Relaxed structures from a DFT study of F on As's site in GaAs (F-43m)

They can include metastable forms and reference structures, such as a clean host or a free molecule. Learned potentials proposed many of the starting structures, and made any amorphous part.

A periodic cell (As127FGa128, charge +2), relaxed in DD-r2SCAN (8.6% exact exchange):
256
Lattice="-11.3152 11.3152 11.3152 11.3152 -11.3152 11.3152 11.3152 11.3152 -11.3152" pbc="T T T"
Ga 11.311 11.31 -11.3
Ga 11.313 8.487 -8.481
Ga 8.489 11.319 -8.482
As 12.728 7.074 -7.071
As 9.899 9.901 -7.07
As 7.075 12.73 -7.069
Ga 11.316 5.664 -5.654
Ga 8.485 8.492 -5.652
Ga 5.662 11.322 -5.65
Ga 5.659 16.961 -5.655
Ga 5.659 5.672 -5.649
As 9.897 7.075 -4.239
As 7.075 9.907 -4.236
As 12.727 9.899 -4.247
As 4.258 12.734 -4.227
As 4.246 18.38 -4.239
Ga 11.315 2.83 -2.831
Ga 14.148 5.65 -2.839
Ga 2.836 5.672 -2.826
Ga 8.482 5.661 -2.827
Ga 5.661 8.495 -2.824
Ga 11.314 8.493 -2.829
Ga 2.835 11.322 -2.823
Ga 8.489 11.323 -2.822
Ga 5.679 14.145 -2.806
Ga 2.83 16.961 -2.826
As 1.412 1.416 -1.397
As 18.378 1.423 -1.406
As 4.235 4.245 -1.422
As 9.893 4.241 -1.42
As 15.557 4.24 -1.417
As 7.073 7.077 -1.412
As 12.72 7.058 -1.426
As 4.249 9.907 -1.41
As 9.904 9.909 -1.403
As 1.416 12.73 -1.41
As 7.109 12.737 -1.376
As 4.249 15.557 -1.407
As 1.421 18.374 -1.402
Ga 5.652 0.008 -0.006
Ga 11.307 0.007 -0.005
Ga 16.966 -0.002 0.006
Ga 2.833 2.838 0.011
Ga 8.463 2.83 -0.022
Ga 14.144 2.822 -0.006
Ga 11.312 5.646 -0.002
Ga 16.982 5.643 -0.01
Ga 0.006 5.662 0.002
Ga 5.658 5.661 -0.003
Ga 14.166 8.445 -0.034
Ga 2.833 8.492 0
Ga 8.487 8.492 0.002
Ga 0.003 11.319 0.005
Ga 5.663 11.323 0.004
Ga 2.827 14.145 0.003
Ga -0.007 16.965 0.011
As 1.415 -1.416 1.419
As 7.067 -1.408 1.408
As 12.725 -1.402 1.412
As 18.391 -1.406 1.416
As -1.412 1.417 1.419
As 4.241 1.416 1.415
As 9.884 1.419 1.399
As 15.557 1.416 1.415
As 1.416 4.249 1.417
As 7.064 4.241 1.408
As 12.725 4.232 1.408
As -1.412 7.072 1.415
As 4.245 7.075 1.412
As 9.895 7.065 1.411
As 15.562 7.053 1.41
As 1.415 9.901 1.414
As 7.081 9.909 1.42
As 12.697 9.862 1.388
As -1.412 12.733 1.418
As 4.242 12.731 1.415
As 1.415 15.558 1.418
As -1.416 18.387 1.419
Ga 5.656 -2.824 2.824
Ga 11.311 -2.81 2.826
Ga 16.978 -2.81 2.835
Ga 2.829 0.002 2.831
Ga 8.48 0.007 2.822
Ga 14.142 0.005 2.83
Ga 0.004 2.832 2.831
Ga 5.654 2.83 2.83
Ga 11.307 2.821 2.822
Ga 16.978 2.822 2.828
Ga -2.82 5.65 2.824
Ga 8.483 5.646 2.827
Ga 14.154 5.625 2.818
Ga 2.831 5.664 2.831
Ga 11.328 8.427 2.843
Ga 0.003 8.487 2.828
Ga 5.656 8.493 2.829
Ga -2.815 11.31 2.826
Ga 2.826 11.317 2.828
Ga 8.473 11.342 2.833
Ga 0.001 14.147 2.834
Ga 5.646 14.154 2.824
Ga -2.828 16.977 2.836
Ga 2.826 16.979 2.826
As 7.073 -4.237 4.244
As 12.728 -4.221 4.244
As 18.383 -4.237 4.243
As 4.242 -1.414 4.242
As 9.896 -1.402 4.24
As 15.56 -1.402 4.247
As 1.413 1.414 4.244
As 7.067 1.415 4.241
As 12.728 1.417 4.244
As -1.412 4.243 4.245
As 4.238 4.243 4.242
As 9.893 4.232 4.241
As 15.564 4.232 4.247
As 12.728 7.024 4.244
As 1.413 7.074 4.244
As 7.059 7.058 4.236
As -1.412 9.899 4.245
As 4.238 9.899 4.242
As 9.873 9.862 4.212
As -4.227 12.731 4.242
As 1.413 12.729 4.244
As 7.054 12.731 4.245
As -1.413 15.564 4.246
As 4.24 15.564 4.241
As -4.233 7.058 4.252
Ga 14.129 8.427 5.644
Ga 8.449 14.152 5.645
Ga 5.655 -5.653 5.651
Ga 11.298 -5.594 5.674
Ga 2.829 -2.829 5.654
Ga 8.478 -2.81 5.652
Ga 14.146 -2.81 5.661
Ga -0.002 0.002 5.657
Ga 5.652 0.004 5.654
Ga 11.315 0.005 5.658
Ga -2.828 2.83 5.658
Ga 2.822 2.832 5.656
Ga 8.479 2.822 5.659
Ga 14.15 2.821 5.665
Ga 5.646 5.65 5.664
Ga 11.303 5.625 5.669
Ga -0.004 5.664 5.656
Ga 8.45 8.445 5.681
Ga -2.83 8.493 5.658
Ga 2.823 8.487 5.659
Ga -5.646 11.342 5.654
Ga 0 11.317 5.659
Ga 5.642 11.31 5.661
Ga 2.826 14.147 5.653
Ga -2.819 14.154 5.663
Ga 11.028 11.031 5.944
As 7.068 -7.064 7.076
As 12.683 -7.041 7.076
As 4.242 -4.243 7.069
As 9.886 -4.208 7.086
As 15.556 -4.233 7.072
As 7.066 -1.405 7.071
As 12.732 -1.402 7.076
As -1.415 1.416 7.072
As 4.239 1.417 7.069
As 9.9 1.416 7.072
As -4.238 4.242 7.079
As 1.411 4.249 7.07
As 7.067 4.24 7.072
As 12.731 4.232 7.079
As -1.419 7.075 7.075
As 4.238 7.072 7.073
As 9.895 7.053 7.077
As -4.255 9.909 7.068
As 1.412 9.901 7.073
As 7.061 9.896 7.074
As 12.76 9.862 7.099
As -1.415 12.731 7.072
As 4.238 12.733 7.069
As -4.252 15.56 7.065
As 1.412 15.558 7.069
Ga -5.709 14.153 8.437
Ga 11.327 -8.479 8.523
Ga 8.488 -5.65 8.485
Ga 5.664 -2.836 8.476
Ga 11.32 -2.81 8.494
Ga 2.831 -0.005 8.472
Ga 8.491 -0.002 8.482
Ga -0.007 2.838 8.476
Ga 5.651 2.828 8.482
Ga 11.313 2.822 8.493
Ga 8.474 5.643 8.498
Ga -2.831 5.661 8.491
Ga 2.82 5.662 8.485
Ga 11.291 8.445 8.522
Ga -5.66 8.492 8.485
Ga -0.007 8.492 8.487
Ga 5.645 8.48 8.494
Ga -8.491 11.342 8.499
Ga -2.836 11.323 8.483
Ga 2.823 11.319 8.483
Ga 8.452 11.294 8.52
Ga 5.652 14.143 8.482
As 9.896 -7.064 9.904
As 7.072 -4.243 9.9
As 12.728 -4.237 9.899
As 4.244 -1.419 9.891
As 9.901 -1.405 9.906
As 1.415 1.416 9.884
As 7.079 1.423 9.893
As -1.408 4.245 9.909
As 9.9 4.24 9.905
As 4.245 4.251 9.898
As -4.246 7.077 9.9
As 1.414 7.078 9.904
As 7.07 7.072 9.903
As -7.078 9.91 9.891
As -1.422 9.907 9.897
As 4.241 9.91 9.896
As 9.898 9.896 9.911
As -4.282 12.737 9.863
As 1.41 12.73 9.897
Ga 8.49 -8.487 11.32
Ga 8.496 -2.836 11.308
Ga 0.002 0.027 11.303
Ga 5.69 -0.021 11.282
Ga 2.815 2.836 11.28
Ga 8.49 2.828 11.321
Ga -5.655 5.661 11.314
Ga -0.009 5.672 11.313
Ga 5.654 5.665 11.318
Ga -8.487 8.493 11.316
Ga -2.834 8.495 11.311
Ga 2.822 8.506 11.309
Ga 8.478 8.48 11.327
Ga -2.78 2.837 11.366
As 7.074 -7.076 12.731
As 7.081 -1.419 12.728
As 4.272 1.451 12.7
As -4.236 4.245 12.738
As 1.458 4.274 12.726
As 7.074 4.251 12.727
As -7.07 7.075 12.727
As -1.415 7.083 12.731
As 4.256 7.107 12.716
As -1.317 1.424 12.829
Ga 3.113 -0.284 13.859
Ga 5.691 -2.87 14.122
Ga -2.833 5.672 14.137
Ga 2.844 5.721 14.128
Ga 5.692 2.836 14.157
Ga 0.059 2.967 14.205
As 4.246 4.274 15.513
As 4.269 -1.453 15.59
F 1.413 2.226 15.559
As -1.419 4.274 15.604
Ga 2.768 2.967 16.913
As 4.144 1.424 18.289
As -1.446 1.452 18.418

A periodic cell (As127FGa128), relaxed in DD-r2SCAN (8.6% exact exchange):
256
Lattice="-11.3152 11.3152 11.3152 11.3152 -11.3152 11.3152 11.3152 11.3152 -11.3152" pbc="T T T"
Ga 8.502 11.323 -8.493
As 7.082 7.1 -7.077
As 12.728 7.071 -7.071
As 9.91 9.906 -7.073
As 7.085 12.73 -7.073
Ga 5.675 5.702 -5.651
Ga 11.311 5.66 -5.656
Ga 8.498 8.501 -5.651
Ga 14.145 8.48 -5.653
Ga 5.673 16.939 -5.655
Ga 5.67 11.325 -5.65
As 4.245 7.101 -4.24
As 9.9 7.076 -4.236
As 7.084 9.913 -4.232
As 12.732 9.895 -4.234
As 4.261 12.732 -4.223
As 4.268 18.323 -4.217
Ga 2.834 5.702 -2.81
Ga 8.479 5.656 -2.832
Ga 14.146 5.653 -2.827
Ga 5.664 8.503 -2.821
Ga 11.317 8.486 -2.812
Ga 2.835 11.325 -2.814
Ga 8.503 11.318 -2.808
Ga 5.687 14.137 -2.798
Ga 2.83 16.939 -2.811
As 4.23 4.249 -1.426
As 9.89 4.225 -1.434
As 15.57 4.232 -1.425
As 1.408 7.099 -1.403
As 7.068 7.073 -1.416
As 12.728 7.061 -1.405
As 4.253 9.913 -1.401
As 9.911 9.906 -1.387
As 1.412 12.73 -1.4
As 7.118 12.736 -1.366
As 4.252 15.54 -1.394
Ga 2.815 2.828 -0.014
Ga 8.455 2.822 -0.03
Ga 14.152 2.821 -0.011
Ga 11.312 5.624 -0.016
Ga 16.973 5.646 -0.001
Ga 5.653 5.656 -0.006
Ga 2.833 8.501 0.013
Ga 8.489 8.476 0.004
Ga 14.14 8.474 0.023
Ga -0.008 11.323 0.017
Ga 5.677 11.318 0.018
Ga 2.832 14.134 0.019
Ga 2.824 19.801 -0.016
As 7.058 -1.402 1.404
As 12.73 -1.395 1.405
As 18.407 -1.399 1.398
As 4.226 1.411 1.403
As 9.88 1.417 1.396
As 15.586 1.409 1.386
As 1.413 4.248 1.407
As 7.051 4.225 1.405
As 12.731 4.224 1.408
As 9.874 7.008 1.389
As 15.554 7.048 1.418
As 4.249 7.076 1.415
As 1.411 9.906 1.425
As 7.098 9.906 1.426
As 12.708 9.858 1.45
As 4.254 12.726 1.431
As 1.413 15.558 1.419
As 1.41 21.21 1.406
Ga 5.644 -2.814 2.824
Ga 11.31 -2.797 2.826
Ga 16.987 -2.797 2.821
Ga 2.817 -0.002 2.824
Ga 8.471 0.01 2.822
Ga 14.155 0.012 2.817
Ga 0.002 2.831 2.824
Ga 5.638 2.819 2.825
Ga 11.305 2.82 2.821
Ga 16.983 2.821 2.82
Ga 8.468 5.624 2.827
Ga 14.137 5.638 2.835
Ga 2.829 5.66 2.827
Ga 11.274 8.412 2.789
Ga -0.006 8.48 2.827
Ga 5.673 8.486 2.833
Ga 2.833 11.313 2.84
Ga -0.006 14.147 2.832
Ga 5.671 14.143 2.842
Ga 2.83 16.975 2.828
Ga -0.004 19.796 2.825
Ga 8.526 11.304 2.855
As 7.06 -4.216 4.249
As 12.728 -4.201 4.244
As 4.232 -1.409 4.246
As 9.889 -1.395 4.245
As 15.567 -1.395 4.243
As 1.413 1.418 4.244
As 7.057 1.415 4.245
As 12.728 1.414 4.244
As -1.412 4.243 4.243
As 4.238 4.243 4.244
As 9.893 4.224 4.246
As 15.564 4.224 4.241
As 1.413 7.071 4.244
As 7.08 7.061 4.243
As 12.728 7.053 4.244
As -1.424 9.895 4.24
As 4.251 9.895 4.247
As 9.935 9.858 4.224
As 1.413 12.733 4.244
As 7.096 12.729 4.245
As -1.423 15.563 4.244
As 4.25 15.563 4.244
Ga -0.006 11.313 5.647
Ga -2.845 14.143 5.646
Ga 11.299 -5.58 5.673
Ga 8.47 -2.797 5.666
Ga 14.147 -2.797 5.662
Ga 0.01 -0.002 5.663
Ga 5.64 0.008 5.665
Ga 11.301 0.012 5.671
Ga -2.812 2.819 5.663
Ga 2.825 2.831 5.663
Ga 8.474 2.821 5.667
Ga 14.151 2.82 5.667
Ga 11.32 5.638 5.652
Ga -0.003 5.66 5.661
Ga 5.658 5.653 5.661
Ga 14.183 8.412 5.699
Ga -2.846 8.486 5.655
Ga 2.832 8.48 5.661
Ga 8.508 8.474 5.655
Ga 5.674 11.313 5.65
Ga 2.833 14.147 5.655
As 12.748 9.858 7.037
As 12.687 -6.993 7.106
As 4.25 -4.247 7.079
As 9.881 -4.198 7.092
As 7.049 -1.399 7.089
As 12.727 -1.395 7.083
As -1.4 1.411 7.084
As 4.23 1.417 7.087
As 9.871 1.409 7.102
As -4.225 4.225 7.082
As 1.413 4.248 7.08
As 7.06 4.232 7.085
As 12.726 4.224 7.079
As 9.903 7.048 7.069
As -1.422 7.076 7.072
As 4.248 7.068 7.081
As -4.271 9.906 7.061
As 1.415 9.906 7.062
As 7.1 9.901 7.054
As -1.427 12.726 7.057
As 4.256 12.733 7.061
As -4.257 15.564 7.06
As 1.414 15.558 7.069
Ga 8.613 11.328 8.359
Ga -5.724 14.149 8.422
Ga 8.486 -5.656 8.486
Ga 5.647 -2.822 8.506
Ga 11.306 -2.797 8.503
Ga 2.82 -0.002 8.504
Ga 8.436 0.01 8.536
Ga 0.011 2.828 8.502
Ga 5.644 2.824 8.512
Ga 11.305 2.821 8.498
Ga 8.484 5.647 8.488
Ga -2.827 5.656 8.493
Ga 2.83 5.652 8.503
Ga -5.662 8.476 8.484
Ga -0.007 8.501 8.474
Ga 5.676 8.493 8.477
Ga 11.317 8.474 8.464
Ga -2.85 11.318 8.469
Ga 2.835 11.323 8.471
Ga -0.006 14.134 8.469
Ga 5.682 14.14 8.475
As 7.148 12.716 9.825
As 9.913 -7.088 9.868
As 7.067 -4.245 9.905
As 4.224 -1.414 9.93
As 9.883 -1.399 9.923
As 1.415 1.413 9.926
As -1.403 4.249 9.914
As 4.229 4.227 9.935
As 9.887 4.232 9.912
As -4.242 7.073 9.904
As 1.419 7.1 9.89
As 7.074 7.07 9.898
As 12.729 7.061 9.892
As -7.084 9.906 9.875
As -1.426 9.913 9.888
As 4.259 9.916 9.88
As 9.918 9.901 9.872
As -4.292 12.736 9.854
As 1.415 12.73 9.888
As 6.994 1.401 9.978
Ga 8.498 -8.491 11.291
Ga 11.311 -5.663 11.3
Ga 8.466 -2.822 11.326
Ga 8.46 2.824 11.328
Ga -5.652 5.656 11.319
Ga -0.007 5.702 11.298
Ga 5.656 5.659 11.316
Ga 11.311 5.653 11.314
Ga -2.837 8.503 11.309
Ga 2.836 8.518 11.3
Ga 8.495 8.493 11.296
Ga -5.677 11.318 11.295
Ga -0.008 11.325 11.302
Ga 5.705 11.326 11.267
Ga 0.025 -0.011 11.357
Ga 5.529 0.013 11.444
Ga -2.765 2.834 11.381
Ga 2.841 2.787 11.375
As 9.912 -9.898 12.716
As 7.082 -7.083 12.718
As 9.893 -4.248 12.722
As 7.042 -1.414 12.748
As 9.886 1.417 12.742
As -4.232 4.249 12.743
As 7.037 4.227 12.743
As 1.455 4.322 12.697
As -7.073 7.076 12.724
As -1.418 7.101 12.727
As 4.261 7.117 12.711
As 9.892 7.068 12.724
As -1.306 1.436 12.84
As 4.019 1.327 12.953
Ga 8.484 -5.662 14.141
Ga 5.634 -2.841 14.148
Ga 5.598 2.787 14.131
Ga -2.848 5.702 14.138
Ga 2.843 5.736 14.13
Ga 8.469 5.652 14.142
Ga 8.468 -0.002 14.152
Ga 0.028 3.065 14.174
Ga 2.405 -0.09 14.567
As 4.275 4.322 15.517
As 7.062 -4.254 15.559
As 4.207 -1.457 15.579
As 7.046 1.413 15.557
F 1.413 2.603 15.559
As -1.449 4.322 15.601
Ga 0.421 -0.089 16.551
Ga 5.615 -0.01 16.948
Ga 2.799 3.066 16.944
Ga -2.771 2.787 16.987
Ga -5.643 5.652 16.976
As -1.192 1.327 18.165
As 4.132 1.436 18.278
As -4.211 4.227 18.375
Ga -0.015 2.787 19.743
Ga 2.802 -0.011 19.761
As 1.412 1.414 21.191
Ga 0.007 -0.002 22.614

A periodic cell (As127FGa128, charge +2), relaxed in r2SCAN:
256
Lattice="-11.3358 11.3358 11.3358 11.3358 -11.3358 11.3358 11.3358 11.3358 -11.3358" pbc="T T T"
Ga 11.332 11.331 -11.32
Ga 11.334 8.502 -8.497
Ga 8.505 11.339 -8.497
As 12.752 7.087 -7.085
As 9.917 9.919 -7.083
As 7.088 12.753 -7.082
Ga 5.669 5.682 -5.659
Ga 11.336 5.674 -5.665
Ga 8.5 8.507 -5.662
Ga 5.672 11.342 -5.661
Ga 5.669 16.992 -5.665
As 12.751 9.917 -4.255
As 9.915 7.088 -4.247
As 7.088 9.925 -4.244
As 4.266 12.757 -4.235
As 4.254 18.414 -4.246
Ga 11.335 2.836 -2.835
Ga 2.841 5.682 -2.831
Ga 8.497 5.672 -2.832
Ga 14.175 5.661 -2.843
Ga 5.671 8.51 -2.829
Ga 11.335 8.508 -2.834
Ga 2.84 11.342 -2.829
Ga 8.504 11.344 -2.827
Ga 5.689 14.171 -2.811
Ga 2.835 16.992 -2.831
As 1.415 1.419 -1.399
As 18.411 1.425 -1.408
As 9.912 4.25 -1.423
As 15.585 4.248 -1.42
As 4.242 4.253 -1.424
As 7.085 7.09 -1.415
As 12.744 7.072 -1.428
As 4.256 9.925 -1.412
As 9.922 9.927 -1.406
As 1.419 12.753 -1.413
As 7.121 12.76 -1.379
As 4.256 15.585 -1.41
As 1.424 18.408 -1.405
Ga 5.663 0.008 -0.006
Ga 11.328 0.006 -0.004
Ga 16.997 -0.003 0.006
Ga 2.838 2.844 0.012
Ga 8.479 2.836 -0.021
Ga 14.169 2.827 -0.006
Ga 0.006 5.673 0.002
Ga 5.668 5.672 -0.003
Ga 11.333 5.657 -0.002
Ga 17.013 5.654 -0.01
Ga 2.838 8.507 0
Ga 8.502 8.508 0.002
Ga 14.192 8.462 -0.033
Ga 0.003 11.34 0.004
Ga 5.673 11.344 0.004
Ga 2.832 14.172 0.002
Ga -0.007 16.997 0.01
As 1.417 -1.419 1.422
As 7.08 -1.411 1.411
As 12.749 -1.406 1.414
As 18.424 -1.408 1.419
As -1.415 1.42 1.422
As 4.25 1.418 1.418
As 9.902 1.422 1.402
As 15.586 1.419 1.418
As 7.078 4.25 1.411
As 12.749 4.24 1.411
As 1.418 4.257 1.42
As -1.414 7.085 1.417
As 4.253 7.089 1.415
As 9.913 7.079 1.413
As 15.591 7.066 1.413
As 1.417 9.919 1.417
As 7.093 9.928 1.422
As 12.72 9.882 1.391
As -1.414 12.756 1.42
As 4.249 12.754 1.418
As 1.417 15.587 1.42
As -1.418 18.421 1.421
Ga 5.667 -2.829 2.829
Ga 11.332 -2.816 2.831
Ga 17.009 -2.816 2.84
Ga 2.834 0.002 2.836
Ga 8.496 0.006 2.827
Ga 14.168 0.004 2.835
Ga 0.004 2.837 2.836
Ga 5.665 2.836 2.835
Ga 11.328 2.826 2.828
Ga 17.009 2.827 2.834
Ga 14.18 5.636 2.824
Ga -2.825 5.661 2.829
Ga 2.836 5.675 2.836
Ga 8.498 5.657 2.833
Ga 11.348 8.444 2.848
Ga 0.003 8.503 2.834
Ga 5.666 8.509 2.835
Ga -2.82 11.331 2.831
Ga 2.831 11.338 2.833
Ga 8.487 11.363 2.838
Ga 0 14.173 2.839
Ga 5.656 14.18 2.829
Ga -2.834 17.008 2.841
Ga 2.831 17.01 2.831
As 4.251 -1.417 4.25
As 9.915 -1.406 4.248
As 7.08 1.417 4.248
As 9.911 4.24 4.248
As 4.247 4.251 4.25
As 7.072 7.072 4.243
As 9.891 9.882 4.22
As 4.247 15.593 4.249
As 7.087 -4.245 4.252
As 12.752 -4.229 4.251
As 18.417 -4.245 4.251
As 15.589 -1.406 4.255
As 1.416 1.417 4.251
As 12.752 1.419 4.251
As 15.592 4.24 4.255
As -1.415 4.251 4.253
As 12.752 7.038 4.251
As -4.241 7.072 4.26
As 1.416 7.087 4.252
As -1.414 9.918 4.253
As 4.245 9.918 4.25
As -4.235 12.755 4.25
As 1.416 12.753 4.251
As 7.066 12.755 4.253
As -1.416 15.593 4.253
Ga 11.318 -5.606 5.684
Ga 2.834 -2.834 5.664
Ga 8.494 -2.815 5.662
Ga 14.172 -2.816 5.671
Ga -0.002 0.001 5.667
Ga 5.663 0.003 5.664
Ga 11.335 0.004 5.668
Ga -2.833 2.835 5.668
Ga 2.828 2.837 5.666
Ga 8.494 2.827 5.669
Ga 14.175 2.826 5.675
Ga 11.324 5.636 5.679
Ga -0.004 5.675 5.667
Ga 5.657 5.661 5.674
Ga 14.155 8.444 5.655
Ga -2.834 8.508 5.669
Ga 2.828 8.502 5.67
Ga 8.466 8.462 5.691
Ga 0 11.338 5.669
Ga 5.652 11.331 5.671
Ga -5.656 11.363 5.665
Ga -2.824 14.179 5.674
Ga 2.831 14.173 5.663
Ga 8.465 14.177 5.656
Ga 11.053 11.057 5.95
As 7.08 -7.077 7.089
As 12.706 -7.055 7.089
As 4.25 -4.251 7.081
As 9.904 -4.216 7.099
As 15.585 -4.241 7.085
As 7.079 -1.408 7.083
As 12.755 -1.405 7.088
As -1.418 1.418 7.085
As 4.247 1.42 7.081
As 9.918 1.419 7.085
As -4.246 4.249 7.092
As 7.08 4.247 7.084
As 12.755 4.24 7.092
As 1.414 4.257 7.083
As -1.421 7.088 7.089
As 4.246 7.085 7.085
As 9.912 7.066 7.09
As -4.262 9.928 7.081
As 1.414 9.919 7.086
As 7.073 9.914 7.087
As 12.783 9.882 7.112
As -1.418 12.754 7.085
As 4.246 12.756 7.082
As -4.26 15.589 7.078
As 1.414 15.587 7.082
Ga 11.347 -8.495 8.539
Ga 8.503 -5.661 8.5
Ga 5.674 -2.841 8.491
Ga 11.34 -2.815 8.509
Ga 2.836 -0.005 8.487
Ga 8.506 -0.003 8.497
Ga -0.007 2.843 8.491
Ga 5.662 2.833 8.497
Ga 11.334 2.827 8.508
Ga -2.837 5.671 8.506
Ga 2.826 5.672 8.501
Ga 8.49 5.654 8.513
Ga -5.67 8.508 8.501
Ga -0.006 8.507 8.503
Ga 5.656 8.495 8.51
Ga 11.311 8.462 8.536
Ga -2.841 11.344 8.499
Ga 2.828 11.34 8.498
Ga 8.468 11.314 8.535
Ga -8.507 11.363 8.516
Ga -5.718 14.179 8.453
Ga 5.662 14.169 8.497
As 9.914 -7.077 9.923
As 7.085 -4.251 9.918
As 12.751 -4.245 9.917
As 4.252 -1.422 9.909
As 9.919 -1.408 9.924
As 1.417 1.418 9.902
As 7.092 1.425 9.911
As 9.918 4.248 9.922
As -1.411 4.252 9.927
As 4.253 4.259 9.915
As -4.254 7.09 9.918
As 1.416 7.091 9.922
As 7.082 7.085 9.92
As -7.09 9.927 9.91
As -1.425 9.925 9.916
As 4.248 9.928 9.914
As 9.916 9.914 9.93
As -4.289 12.761 9.882
As 1.413 12.753 9.915
Ga 8.506 -8.503 11.342
Ga 8.512 -2.84 11.329
Ga 0.002 0.027 11.324
Ga 5.699 -0.022 11.304
Ga 2.82 2.841 11.3
Ga 8.505 2.833 11.341
Ga -5.666 5.671 11.335
Ga -0.009 5.681 11.334
Ga 5.664 5.675 11.338
Ga -8.503 8.508 11.337
Ga -2.839 8.51 11.332
Ga 2.827 8.52 11.329
Ga 8.493 8.495 11.347
Ga -2.785 2.842 11.386
As 4.28 1.454 12.723
As 1.461 4.281 12.75
As 7.087 4.259 12.749
As -7.083 7.088 12.75
As 4.263 7.119 12.739
As 7.087 -7.088 12.754
As 7.094 -1.422 12.751
As -4.245 4.253 12.76
As -1.417 7.095 12.754
As -1.32 1.426 12.851
Ga 3.115 -0.279 13.889
Ga 5.701 -2.874 14.148
Ga 5.703 2.841 14.182
Ga 0.06 2.969 14.232
Ga -2.837 5.681 14.162
Ga 2.848 5.73 14.154
As 4.254 4.281 15.542
As 4.276 -1.454 15.619
F 1.415 2.221 15.586
As -1.422 4.281 15.632
Ga 2.774 2.971 16.946
Ga -5.671 5.673 16.997
As 4.153 1.426 18.325
As -1.448 1.454 18.451
